Relaxed crystal structures

MnHAsO3 (P21), relaxed in r2SCAN+U:
{"group": "P2_1", "cell": {"a": 5.566, "b": 5.348, "c": 5.558, "beta": 86.51}, "sites": [["Mn", "2a", 0.6971, 0, 0.9841], ["As", "2a", 0.7675, 0.4562, 0.3689], ["O", "2a", 1.0712, 0.4083, 0.2927], ["O", "2a", 0.6358, 0.3607, 0.1019], ["O", "2a", 0.7531, 0.7954, 0.2963], ["H", "2a", 0.8111, 0.8717, 0.4473]]}

MnAsO2F (Pmn21), relaxed in r2SCAN+U:
{"group": "Pmn2_1", "cell": {"a": 5.761, "b": 5.204, "c": 4.852}, "sites": [["Mn", "2a", 0, 0.0399, 0], ["As", "2a", 0, 0.6049, 0.3808], ["O", "4b", 0.2203, 0.8142, 0.2867], ["F", "2a", 0, 0.6872, 0.7562]]}

MnHAsO3 (C2/m), relaxed in r2SCAN+U:
{"group": "C2/m", "cell": {"a": 5.31, "b": 8.878, "c": 7.22, "beta": 109.15}, "sites": [["Mn", "4g", 0, 0.1772, 0], ["H", "4i", 0.2492, 0, 0.3183], ["As", "4i", 0.3188, 0, 0.7016], ["O", "4i", 0.292, 0, 0.1971], ["O", "8j", 0.2496, 0.3488, 0.1721]]}

MnHAsO3 (P-1), relaxed in r2SCAN+U:
{"group": "P-1", "cell": {"a": 5.095, "b": 5.712, "c": 7.517, "alpha": 92.29, "beta": 112.4, "gamma": 63.38}, "sites": [["Mn", "2i", 0.1804, 0.1351, 0.1394], ["As", "2i", 0.0416, 0.7394, 0.3565], ["O", "2i", 0.905, 0.941, 0.1371], ["O", "2i", 0.6269, 0.8343, 0.3363], ["O", "2i", 0.1353, 0.4273, 0.293], ["H", "2i", 0.6602, 0.7633, 0.4651]]}
